Relaxed crystal structures

Sc2Ni3Si (P63/mmc), relaxed in r2SCAN:
{"group": "P6_3/mmc", "cell": {"a": 4.967, "c": 7.649}, "sites": [["Sc", "4f", "1/3", "2/3", 0.0594], ["Ni", "6h", 0.8322, 0.6644, 0.25], ["Si", "2a", 0, 0, 0]]}

Lu2Ni3Si (P63/mmc), relaxed in r2SCAN:
{"group": "P6_3/mmc", "cell": {"a": 5.086, "c": 7.842}, "sites": [["Lu", "4f", "1/3", "2/3", 0.059], ["Ni", "6h", 0.8343, 0.6686, 0.25], ["Si", "2a", 0, 0, 0]]}

La3Sn2Si (Cmcm), relaxed in r2SCAN:
{"group": "Cmcm", "cell": {"a": 4.777, "b": 11.749, "c": 12.908}, "sites": [["La", "4c", 0, 0.1538, 0.25], ["La", "8f", 0, 0.1291, 0.5933], ["Si", "4c", 0, 0.4308, 0.25], ["Sn", "8f", 0, 0.4119, 0.5852]]}

La3Sn2Si (Cmcm), relaxed in r2SCAN:
{"group": "Cmcm", "cell": {"a": 14.197, "b": 11.825, "c": 4.319}, "sites": [["La", "4c", 0, 0.1469, 0.25], ["La", "8g", 0.344, 0.1349, 0.25], ["Si", "4c", 0, 0.4387, 0.25], ["Sn", "8g", 0.3304, 0.4139, 0.25]]}

La3Sn2Si (Cmcm), relaxed in r2SCAN:
{"group": "Cmcm", "cell": {"a": 4.702, "b": 35.302, "c": 4.374}, "sites": [["La", "4c", 0, 0.0421, 0.25], ["La", "4c", 0, 0.3861, 0.25], ["La", "4c", 0, 0.7121, 0.25], ["Sn", "4c", 0, 0.1357, 0.25], ["Sn", "4c", 0, 0.8072, 0.25], ["Si", "4c", 0, 0.4798, 0.25]]}

Gd3Sn2Si (Cmcm), relaxed in r2SCAN:
{"group": "Cmcm", "cell": {"a": 4.472, "b": 11.235, "c": 12.545}, "sites": [["Gd", "4c", 0, 0.1562, 0.25], ["Gd", "8f", 0, 0.1277, 0.5965], ["Si", "4c", 0, 0.431, 0.25], ["Sn", "8f", 0, 0.4054, 0.5832]]}

La3Sn2Si (C2/c), relaxed in r2SCAN:
{"group": "C2/c", "cell": {"a": 9.827, "b": 11.764, "c": 6.438, "beta": 102.96}, "sites": [["La", "4e", 0, 0.8925, 0.25], ["La", "8f", 0.3247, 0.8868, 0.9094], ["Si", "4e", 0, 0.1672, 0.25], ["Sn", "8f", 0.3418, 0.1696, 0.9114]]}

La3Sn2Si (Pnma), relaxed in r2SCAN:
{"group": "Pnma", "cell": {"a": 8.815, "b": 12.917, "c": 6.343}, "sites": [["La", "4c", 0.175, 0.25, 0.098], ["La", "8d", 0.1851, 0.5916, 0.1246], ["Si", "4c", 0.0347, 0.25, 0.6327], ["Sn", "8d", 0.0399, 0.5871, 0.6422]]}
